Relaxed structures from a DFT study of interstitial O at the Σ3 (112)[1-10] symmetric tilt grain boundary in L12 Al3Sc

They can include metastable forms and reference structures, such as a clean host or a free molecule. Learned potentials proposed many of the starting structures, and made any amorphous part.

A slab (180 Al and 60 Sc atoms, net moment 0.7 μB), relaxed in r2SCAN with the first 40 atoms held:
240
Lattice="11.5587 7.0782 0 -11.5587 7.0782 0 0 0 37.88" pbc="T T F"
Sc -2.836 4.814 17.928
Sc 2.929 4.818 17.918
Sc -2.836 11.893 17.928
Sc 2.929 11.896 17.918
Al -5.734 4.847 17.97
Al 0.047 4.75 18.023
Al 5.824 4.847 17.97
Al 0.047 11.828 18.023
Al -9.947 7.14 18.99
Al -1.515 7.139 18.989
Al 1.611 7.14 18.99
Al 10.043 7.139 18.989
Al -7.163 7.186 18.992
Al -4.303 7.18 18.992
Al 4.395 7.186 18.992
Al 7.255 7.18 18.992
Sc 0.047 2.251 20.009
Sc 0.047 9.329 20.009
Al -7.126 4.617 20.231
Al -4.346 4.615 20.234
Al 4.433 4.617 20.231
Al 7.213 4.615 20.234
Al -1.444 4.704 20.294
Al 1.534 4.707 20.292
Al -1.444 11.782 20.294
Al 1.534 11.785 20.292
Sc -2.911 2.212 20.728
Sc 2.998 2.212 20.741
Al -5.736 9.198 20.747
Al 5.823 9.198 20.747
Sc -2.911 9.29 20.728
Sc 2.998 9.29 20.741
Al -7.138 6.946 21.748
Al 4.42 6.946 21.748
Al -10.132 7.026 21.709
Al -1.352 7.025 21.714
Al 1.427 7.026 21.709
Al 10.207 7.026 21.714
Al -4.33 6.947 21.751
Al 7.228 6.947 21.751
Al -2.557 7.115 6.483
Al 9.001 7.114 6.484
Al 0.11 0.631 6.585
Al 0.11 7.71 6.586
Al -5.494 7.106 6.701
Al 6.066 7.108 6.7
Al 1.72 2.566 7.124
Al 1.718 9.65 7.119
Al -1.657 2.515 7.182
Al -7.13 9.401 7.236
Al 4.427 9.399 7.237
Al -1.657 9.594 7.181
Al -4.276 9.434 7.282
Al 7.281 9.437 7.281
Sc -0.047 4.978 7.476
Sc -0.049 12.057 7.476
Al -5.759 4.738 7.985
Al 5.799 4.739 7.984
Sc 3.023 4.821 8.018
Sc 3.025 11.899 8.018
Sc -2.983 4.818 8.106
Sc -2.985 11.895 8.107
Al -10.012 7.201 8.794
Al 1.548 7.203 8.794
Al -7.164 7.207 8.937
Al -1.415 7.205 8.917
Al 4.395 7.206 8.936
Al 10.143 7.204 8.918
Al -4.236 7.226 9.044
Al 7.323 7.226 9.044
Sc 0.058 2.498 9.682
Al 2.951 2.457 9.706
Al 2.951 9.535 9.704
Sc 0.058 9.576 9.683
Al -2.844 2.46 9.78
Sc -5.724 9.547 9.847
Al -2.844 9.538 9.78
Sc 5.834 9.547 9.847
Al -1.357 4.87 10.49
Al 1.459 4.878 10.459
Al -1.357 11.948 10.49
Al 1.459 11.956 10.459
Al -7.193 4.843 10.57
Al -4.291 4.84 10.614
Al 4.365 4.843 10.57
Al 7.267 4.84 10.614
Al 0.063 0.139 11.379
Sc -8.628 7.207 11.429
Al 0.063 7.218 11.38
Sc 2.93 7.208 11.428
Al -5.739 7.196 11.454
Sc -2.831 7.193 11.477
Al 5.819 7.196 11.454
Sc 8.728 7.193 11.477
Al 1.486 2.497 12.231
Al 1.486 9.575 12.231
Al -1.377 2.487 12.253
Al -7.184 9.549 12.297
Al -4.282 9.548 12.313
Al 4.375 9.548 12.297
Al 7.277 9.548 12.313
Al -1.377 9.566 12.254
Sc -5.736 4.84 13.09
Al -2.826 4.826 13.088
Al 2.92 4.835 13.065
Sc 5.822 4.84 13.09
Sc 0.051 4.855 13.052
Al -2.826 11.904 13.089
Sc 0.051 11.933 13.052
Al 2.92 11.914 13.065
Al -10.071 7.218 13.929
Al -7.194 7.213 13.937
Al -1.384 7.216 13.943
Al 1.488 7.218 13.929
Al 4.365 7.213 13.937
Al 10.175 7.216 13.943
Al -4.278 7.213 13.951
Al 7.281 7.213 13.951
Sc -2.841 2.479 14.847
Al 0.048 2.481 14.798
Sc 2.936 2.484 14.834
Al -5.735 9.572 14.82
Sc -2.842 9.557 14.847
Al 0.048 9.559 14.798
Sc 2.936 9.562 14.834
Al 5.824 9.572 14.82
Al -7.185 4.87 15.547
Al 1.478 4.853 15.547
Al 4.373 4.87 15.547
Al 1.478 11.931 15.547
Al -1.383 4.849 15.555
Al -4.281 4.866 15.556
Al 7.278 4.867 15.556
Al -1.383 11.928 15.555
Sc -5.734 7.219 16.415
Sc 5.824 7.219 16.415
Sc 0.047 0.117 16.475
Al -8.611 7.219 16.454
Al -2.856 7.215 16.465
Sc 0.047 7.196 16.475
Al 2.948 7.219 16.455
Al 8.702 7.215 16.465
Al -1.448 2.395 17.455
Al 1.544 2.396 17.451
Al -1.448 9.473 17.455
Al 1.544 9.474 17.451
Al -7.156 9.507 17.56
Al -4.308 9.504 17.574
Al 4.403 9.507 17.56
Al 7.25 9.504 17.574
Al -2.857 4.576 22.624
Al 2.944 4.574 22.623
Al -2.857 11.654 22.624
Al 2.944 11.652 22.623
Sc -5.739 4.563 22.656
Sc 0.046 4.615 22.651
Sc 5.82 4.563 22.656
Sc 0.046 11.694 22.651
Al -1.382 2.222 23.288
Al 1.465 2.22 23.29
Al -1.382 9.3 23.289
Al 1.465 9.298 23.291
Al -7.175 9.281 23.356
Al -4.29 9.28 23.35
Al 4.383 9.281 23.356
Al 7.268 9.28 23.35
Sc -8.63 6.974 24.237
Al -5.73 6.966 24.233
Al 0.036 6.984 24.223
Sc 2.929 6.974 24.237
Al 5.828 6.966 24.233
Al 0.036 14.063 24.222
Sc -2.843 6.971 24.262
Sc 8.715 6.971 24.262
Al -7.177 4.61 25.111
Al -4.293 4.61 25.101
Al -1.399 4.612 25.089
Al 1.488 4.612 25.1
Al 4.381 4.61 25.11
Al 7.265 4.611 25.101
Al -1.399 11.689 25.089
Al 1.488 11.691 25.101
Al -2.841 2.235 25.895
Sc 0.035 2.25 25.86
Al 2.933 2.243 25.913
Sc -5.723 9.32 25.879
Al -2.841 9.313 25.895
Sc 0.035 9.328 25.861
Al 2.933 9.322 25.915
Sc 5.836 9.32 25.879
Al -10.111 6.968 26.727
Al -7.14 6.963 26.731
Al 1.448 6.968 26.729
Al 4.418 6.963 26.732
Al -4.29 6.959 26.797
Al -1.398 6.962 26.791
Al 7.269 6.959 26.797
Al 10.16 6.962 26.791
Sc -2.843 4.563 27.541
Sc -2.844 11.642 27.541
Al -5.716 4.586 27.649
Al 0.029 4.588 27.64
Sc 2.933 4.627 27.607
Al 5.841 4.586 27.65
Al 0.028 11.666 27.639
Sc 2.933 11.706 27.609
Al -1.379 2.227 28.449
Al 1.449 2.274 28.439
Al -7.139 9.353 28.441
Al 1.449 9.351 28.44
Al 4.42 9.352 28.442
Al -4.306 9.303 28.455
Al -1.379 9.305 28.45
Al 7.253 9.303 28.456
Al -8.625 7.115 28.989
Al 2.934 7.112 28.992
Al -2.844 6.848 29.33
Al 8.715 6.848 29.329
Sc -5.774 6.954 29.366
Sc 0.089 6.953 29.364
Sc 5.785 6.954 29.367
Sc 0.089 14.031 29.362
Al -7.055 4.49 30.184
Al -4.26 4.542 30.177
Al -1.425 4.542 30.179
Al 1.368 4.494 30.179
Al 4.498 4.492 30.186
Al 7.297 4.542 30.176
Al -1.427 11.621 30.18
Al 1.363 11.57 30.176
Sc -2.839 2.107 30.91
Sc 2.938 2.114 30.922
Al 0.014 2.34 30.921
Sc -2.841 9.186 30.911
Sc 2.938 9.196 30.923
Al -5.702 9.418 30.927
Al 0.012 9.418 30.923
Al 5.859 9.417 30.929
Al -8.632 6.216 31.4
Al 2.926 6.223 31.407

A slab (180 Al, 1 O and 60 Sc atoms, net moment 0.7 μB), relaxed in r2SCAN with the first 40 atoms held:
241
Lattice="11.5587 7.0782 0 -11.5587 7.0782 0 0 0 37.88" pbc="T T F"
Sc -2.837 4.815 17.928
Sc 2.929 4.818 17.918
Sc -2.837 11.892 17.928
Sc 2.929 11.896 17.918
Al -5.735 4.847 17.97
Al 0.047 4.75 18.023
Al 5.824 4.847 17.97
Al 0.047 11.828 18.023
Al -9.948 7.14 18.99
Al -1.516 7.138 18.99
Al 1.611 7.14 18.99
Al 10.043 7.139 18.99
Al -7.164 7.185 18.992
Al -4.304 7.18 18.992
Al 4.395 7.185 18.992
Al 7.255 7.18 18.992
Sc 0.047 2.251 20.009
Sc 0.047 9.329 20.009
Al -7.126 4.617 20.231
Al -4.346 4.615 20.234
Al 4.433 4.617 20.231
Al 7.213 4.615 20.234
Al -1.445 4.704 20.295
Al 1.534 4.707 20.292
Al -1.445 11.782 20.295
Al 1.534 11.785 20.292
Sc -2.911 2.212 20.728
Sc 2.998 2.212 20.741
Al -5.736 9.197 20.747
Al 5.823 9.198 20.747
Sc -2.911 9.29 20.728
Sc 2.998 9.29 20.741
Al -7.139 6.947 21.748
Al 4.42 6.946 21.748
Al -10.132 7.026 21.709
Al -1.352 7.026 21.714
Al 1.427 7.026 21.709
Al 10.207 7.026 21.714
Al -4.331 6.947 21.751
Al 7.228 6.947 21.751
Al -2.168 6.985 6.385
Al 8.971 7.106 6.484
Al 0.398 7.639 6.497
Al 0.097 0.596 6.584
Al 6.036 7.137 6.696
Al -5.657 7.18 6.753
Al 1.714 9.699 7.099
Al -1.668 2.489 7.182
Al 1.679 2.536 7.197
Al -4.259 9.4 7.238
Al -1.592 9.524 7.177
O 1.51 6.267 7.29
Al 4.413 9.409 7.251
Al -7.172 9.458 7.258
Al 7.271 9.453 7.273
Sc -0.083 4.963 7.415
Sc -0.055 12.049 7.507
Al 5.776 4.728 7.938
Al -5.753 4.766 7.972
Sc 2.957 4.865 8.005
Sc 3.028 11.938 8.025
Sc -2.981 4.815 8.102
Sc -2.988 11.86 8.078
Al -10.035 7.219 8.814
Al -1.404 7.216 8.912
Al 10.139 7.204 8.916
Al 1.586 7.273 8.893
Al -7.202 7.24 8.972
Al -4.259 7.206 9.023
Al 4.455 7.211 8.967
Al 7.335 7.223 9.026
Sc 0.048 2.519 9.694
Al 2.946 2.476 9.735
Sc 0.062 9.575 9.683
Al 2.97 9.563 9.704
Al -2.845 2.462 9.779
Sc -5.711 9.54 9.835
Al -2.833 9.529 9.768
Sc 5.848 9.564 9.848
Al -1.361 4.878 10.5
Al 1.468 4.862 10.524
Al -1.364 11.945 10.484
Al 1.458 11.957 10.463
Al -4.291 4.845 10.614
Al 4.392 4.831 10.566
Al 7.27 4.837 10.599
Al -7.19 4.857 10.573
Al 0.057 0.141 11.379
Sc -8.634 7.209 11.441
Al 0.051 7.211 11.393
Sc 2.941 7.194 11.409
Al -5.74 7.2 11.458
Sc -2.839 7.193 11.464
Al 5.827 7.194 11.451
Sc 8.725 7.193 11.475
Al 1.482 2.492 12.243
Al 1.489 9.566 12.222
Al -1.384 2.489 12.257
Al -7.175 9.55 12.298
Al -4.277 9.547 12.308
Al 4.38 9.548 12.294
Al 7.277 9.55 12.314
Al -1.378 9.561 12.25
Sc 0.051 11.93 13.05
Sc -5.739 4.841 13.091
Al -2.829 4.83 13.088
Al 2.926 4.835 13.065
Sc 5.832 4.84 13.091
Sc 0.049 4.853 13.061
Al -2.825 11.903 13.085
Al 2.92 11.911 13.064
Al -10.074 7.216 13.934
Al -7.193 7.215 13.941
Al -4.278 7.215 13.949
Al -1.385 7.217 13.941
Al 1.487 7.216 13.926
Al 4.367 7.21 13.931
Al 10.172 7.216 13.945
Al 7.284 7.213 13.953
Sc -2.845 2.48 14.85
Al 0.045 2.479 14.803
Sc 2.936 2.486 14.832
Al -5.733 9.573 14.82
Sc -2.84 9.558 14.846
Al 0.047 9.556 14.798
Sc 2.936 9.562 14.828
Al 5.822 9.573 14.819
Al -7.186 4.87 15.548
Al 1.478 4.853 15.549
Al 4.377 4.868 15.549
Al 1.477 11.928 15.547
Al -1.385 4.85 15.558
Al -4.282 4.867 15.556
Al 7.279 4.866 15.556
Al -1.383 11.928 15.554
Sc -5.734 7.219 16.415
Sc 5.824 7.219 16.415
Sc 0.046 0.116 16.477
Al -8.61 7.219 16.456
Al -2.857 7.216 16.465
Sc 0.047 7.195 16.475
Al 2.947 7.218 16.453
Al 8.702 7.215 16.465
Al 1.544 9.474 17.449
Al -1.45 2.395 17.457
Al 1.543 2.396 17.451
Al -1.448 9.473 17.455
Al -7.156 9.507 17.559
Al -4.308 9.503 17.573
Al 4.402 9.506 17.556
Al 7.249 9.503 17.576
Al -2.857 4.576 22.625
Al 2.944 4.573 22.623
Al -2.857 11.655 22.625
Al 2.944 11.652 22.623
Sc -5.739 4.564 22.656
Sc 0.046 4.615 22.652
Sc 5.82 4.563 22.656
Sc 0.046 11.694 22.651
Al -1.382 2.222 23.289
Al 1.466 2.22 23.291
Al -4.29 9.28 23.35
Al -1.382 9.3 23.289
Al 1.465 9.298 23.291
Al 7.268 9.28 23.35
Al -7.175 9.281 23.356
Al 4.384 9.281 23.355
Sc -8.63 6.974 24.237
Al -5.73 6.965 24.233
Al 0.036 6.984 24.223
Sc 2.929 6.974 24.237
Al 5.829 6.965 24.233
Al 0.036 14.062 24.223
Sc -2.843 6.971 24.262
Sc 8.715 6.971 24.262
Al -7.177 4.61 25.11
Al -4.294 4.61 25.101
Al -1.399 4.611 25.089
Al 1.488 4.612 25.101
Al 4.381 4.61 25.11
Al 7.265 4.611 25.101
Al -1.399 11.69 25.089
Al 1.488 11.69 25.1
Al -2.841 2.234 25.895
Sc 0.035 2.249 25.861
Al 2.933 2.243 25.914
Sc -5.723 9.32 25.879
Al -2.841 9.313 25.895
Sc 0.035 9.328 25.861
Al 2.933 9.321 25.914
Sc 5.836 9.32 25.879
Al -10.111 6.968 26.728
Al -7.14 6.963 26.731
Al 1.448 6.968 26.728
Al 4.419 6.963 26.731
Al -4.29 6.959 26.797
Al -1.398 6.962 26.791
Al 7.269 6.959 26.797
Al 10.16 6.962 26.791
Sc -2.843 4.563 27.541
Sc -2.843 11.641 27.541
Al -5.717 4.586 27.649
Al 0.028 4.587 27.64
Sc 2.933 4.627 27.608
Al 5.842 4.586 27.65
Al 0.028 11.665 27.639
Sc 2.933 11.705 27.608
Al -1.379 2.226 28.45
Al 1.449 2.273 28.44
Al -1.379 9.305 28.45
Al -7.139 9.352 28.442
Al 1.449 9.351 28.44
Al 4.42 9.352 28.442
Al -4.306 9.302 28.455
Al 7.253 9.302 28.455
Al -8.625 7.113 28.991
Al 2.934 7.113 28.991
Al -2.844 6.848 29.329
Al 8.715 6.848 29.329
Sc -5.774 6.953 29.366
Sc 0.089 6.952 29.363
Sc 5.785 6.953 29.366
Sc 0.089 14.031 29.363
Al -7.057 4.49 30.185
Al -4.261 4.541 30.177
Al -1.426 4.542 30.18
Al 1.366 4.492 30.178
Al 4.501 4.49 30.185
Al 7.298 4.541 30.177
Al -1.426 11.62 30.18
Al 1.365 11.57 30.178
Sc -2.84 2.107 30.911
Sc 2.938 2.116 30.923
Al 0.013 2.339 30.922
Sc -2.841 9.185 30.911
Sc 2.938 9.194 30.923
Al -5.701 9.417 30.928
Al 0.013 9.417 30.922
Al 5.858 9.417 30.928
Al -8.631 6.218 31.403
Al 2.927 6.219 31.404

A slab (180 Al, 1 O and 60 Sc atoms, net moment 0.3 μB), relaxed in r2SCAN with the first 40 atoms held:
241
Lattice="11.5587 7.0782 0 -11.5587 7.0782 0 0 0 37.88" pbc="T T F"
Sc -2.837 4.815 17.928
Sc 2.929 4.818 17.918
Sc -2.837 11.892 17.928
Sc 2.929 11.896 17.918
Al -5.735 4.847 17.97
Al 0.047 4.75 18.023
Al 5.824 4.847 17.97
Al 0.047 11.828 18.023
Al -9.948 7.14 18.99
Al -1.516 7.138 18.99
Al 1.611 7.14 18.99
Al 10.043 7.139 18.99
Al -7.164 7.185 18.992
Al -4.304 7.18 18.992
Al 4.395 7.185 18.992
Al 7.255 7.18 18.992
Sc 0.047 2.251 20.009
Sc 0.047 9.329 20.009
Al -7.126 4.617 20.231
Al -4.346 4.615 20.234
Al 4.433 4.617 20.231
Al 7.213 4.615 20.234
Al -1.445 4.704 20.295
Al 1.534 4.707 20.292
Al -1.445 11.782 20.295
Al 1.534 11.785 20.292
Sc -2.911 2.212 20.728
Sc 2.998 2.212 20.741
Al -5.736 9.197 20.747
Al 5.823 9.198 20.747
Sc -2.911 9.29 20.728
Sc 2.998 9.29 20.741
Al -7.139 6.947 21.748
Al 4.42 6.946 21.748
Al -10.132 7.026 21.709
Al -1.352 7.026 21.714
Al 1.427 7.026 21.709
Al 10.207 7.026 21.714
Al -4.331 6.947 21.751
Al 7.228 6.947 21.751
O -0.312 13.445 5.802
Al 9.514 6.866 6.25
Al 0.352 0.783 6.526
Al 6.924 6.757 6.46
Al -2.567 7.111 6.487
Al 0.115 7.708 6.601
Al -5.483 7.124 6.684
Al 1.847 2.668 6.991
Al -1.7 2.407 7.077
Al 1.739 9.652 7.146
Al -7.053 9.473 7.231
Al -1.643 9.601 7.198
Al 7.155 9.307 7.252
Al -4.249 9.442 7.296
Al 4.404 9.507 7.327
Sc -0.005 12.092 7.27
Sc -0.054 4.958 7.475
Al -5.769 4.775 8.011
Al 5.806 4.838 7.967
Sc -2.988 4.749 8.056
Sc 3.035 4.856 8.052
Sc -2.962 11.915 8.125
Sc 3.007 11.935 8.062
Al -10.011 7.197 8.837
Al 1.562 7.218 8.799
Al -7.146 7.229 8.927
Al -1.419 7.196 8.914
Al 4.432 7.235 8.876
Al 10.14 7.184 8.905
Al -4.22 7.215 9.03
Al 7.261 7.227 9.057
Al -2.859 2.419 9.736
Sc 0.051 2.496 9.667
Al 2.954 2.469 9.683
Sc 0.064 9.581 9.685
Al 2.944 9.556 9.733
Al -2.832 9.538 9.784
Sc -5.709 9.571 9.833
Sc 5.816 9.576 9.877
Al -1.366 4.857 10.468
Al 1.456 4.875 10.46
Al -1.353 11.943 10.515
Al 1.464 11.953 10.492
Al -4.281 4.84 10.601
Al 7.263 4.847 10.615
Al -7.186 4.863 10.587
Al 4.372 4.86 10.579
Al 0.06 0.14 11.377
Sc -8.627 7.218 11.416
Al -5.734 7.201 11.442
Al 0.059 7.211 11.374
Sc 2.927 7.212 11.428
Al 5.811 7.202 11.449
Sc -2.83 7.188 11.477
Sc 8.731 7.186 11.469
Al -1.382 2.484 12.237
Al 1.483 2.498 12.223
Al 1.479 9.571 12.244
Al -4.28 9.549 12.309
Al 7.281 9.544 12.312
Al -7.183 9.556 12.288
Al -1.375 9.559 12.259
Al 4.368 9.555 12.308
Sc 0.046 4.85 13.048
Sc -5.732 4.843 13.091
Al -2.827 4.824 13.086
Al 2.918 4.838 13.062
Sc 5.821 4.842 13.092
Al -2.826 11.903 13.088
Sc 0.05 11.931 13.064
Al 2.92 11.921 13.07
Al -10.07 7.219 13.925
Al -7.194 7.215 13.931
Al -4.278 7.213 13.95
Al -1.385 7.214 13.943
Al 1.487 7.215 13.929
Al 4.362 7.215 13.939
Al 7.28 7.212 13.95
Al 10.175 7.215 13.938
Sc -2.839 2.479 14.843
Al 0.049 2.48 14.793
Sc 2.934 2.485 14.831
Al -5.737 9.572 14.815
Sc -2.843 9.556 14.846
Al 0.046 9.556 14.803
Sc 2.934 9.563 14.839
Al 5.825 9.572 14.823
Al -7.186 4.872 15.547
Al 1.476 4.852 15.546
Al 4.372 4.87 15.548
Al -1.383 4.848 15.555
Al -4.281 4.866 15.556
Al 7.276 4.864 15.557
Al -1.384 11.926 15.557
Al 1.478 11.931 15.551
Sc -5.736 7.219 16.413
Sc 5.824 7.218 16.415
Sc 0.046 0.117 16.472
Al -8.612 7.219 16.454
Al -2.857 7.215 16.464
Sc 0.047 7.194 16.475
Al 2.947 7.217 16.454
Al 8.701 7.216 16.463
Al 1.541 2.396 17.448
Al -1.448 2.395 17.454
Al -1.45 9.472 17.456
Al 1.544 9.473 17.453
Al -7.158 9.506 17.557
Al -4.31 9.503 17.575
Al 4.403 9.506 17.563
Al 7.249 9.504 17.569
Al -2.857 4.577 22.624
Al 2.944 4.574 22.623
Al -2.857 11.655 22.625
Al 2.944 11.652 22.623
Sc -5.739 4.563 22.657
Sc 0.046 4.616 22.652
Sc 5.819 4.564 22.656
Sc 0.046 11.694 22.652
Al -1.382 2.222 23.288
Al 1.465 2.22 23.291
Al -4.29 9.28 23.35
Al -1.382 9.3 23.289
Al 1.466 9.298 23.291
Al 7.269 9.28 23.35
Al -7.175 9.281 23.356
Al 4.383 9.281 23.356
Sc -8.63 6.974 24.237
Al -5.73 6.966 24.233
Al 0.036 6.985 24.223
Sc 2.929 6.974 24.237
Al 5.829 6.966 24.233
Al 0.036 14.063 24.223
Sc -2.843 6.971 24.262
Sc 8.715 6.971 24.262
Al -7.177 4.61 25.11
Al -4.294 4.611 25.101
Al -1.399 4.612 25.089
Al 1.488 4.612 25.1
Al 4.381 4.61 25.11
Al 7.265 4.611 25.101
Al -1.399 11.69 25.089
Al 1.488 11.691 25.1
Al -2.841 2.235 25.895
Sc 0.035 2.25 25.861
Al 2.933 2.243 25.914
Sc -5.723 9.32 25.879
Al -2.841 9.313 25.895
Sc 0.035 9.328 25.861
Al 2.933 9.322 25.914
Sc 5.836 9.32 25.879
Al -10.111 6.968 26.728
Al -7.14 6.963 26.731
Al 1.448 6.968 26.728
Al 4.419 6.963 26.731
Al -4.289 6.959 26.797
Al -1.398 6.962 26.791
Al 7.269 6.959 26.797
Al 10.16 6.962 26.791
Sc -2.843 4.563 27.541
Sc -2.843 11.641 27.541
Al -5.717 4.586 27.65
Al 0.029 4.588 27.639
Sc 2.933 4.628 27.608
Al 5.842 4.586 27.649
Al 0.029 11.666 27.639
Sc 2.933 11.706 27.608
Al 1.449 2.273 28.44
Al -1.379 9.305 28.45
Al -7.139 9.352 28.442
Al 1.449 9.352 28.44
Al 4.42 9.352 28.442
Al -1.379 2.227 28.45
Al -4.305 9.303 28.455
Al 7.253 9.303 28.455
Al -8.625 7.113 28.991
Al 2.934 7.114 28.991
Al -2.843 6.848 29.329
Al 8.715 6.848 29.33
Sc -5.774 6.954 29.366
Sc 0.089 6.953 29.363
Sc 5.785 6.954 29.366
Sc 0.089 14.031 29.363
Al -7.058 4.491 30.185
Al -4.261 4.542 30.177
Al -1.426 4.542 30.179
Al 1.365 4.492 30.178
Al 4.502 4.49 30.185
Al 7.298 4.541 30.177
Al -1.425 11.621 30.18
Al 1.366 11.571 30.178
Sc -2.841 2.107 30.911
Sc 2.938 2.116 30.923
Al 0.013 2.339 30.922
Sc -2.84 9.186 30.911
Sc 2.938 9.194 30.923
Al -5.7 9.417 30.928
Al 0.013 9.418 30.922
Al 5.858 9.417 30.928
Al -8.632 6.22 31.404
Al 2.927 6.218 31.403
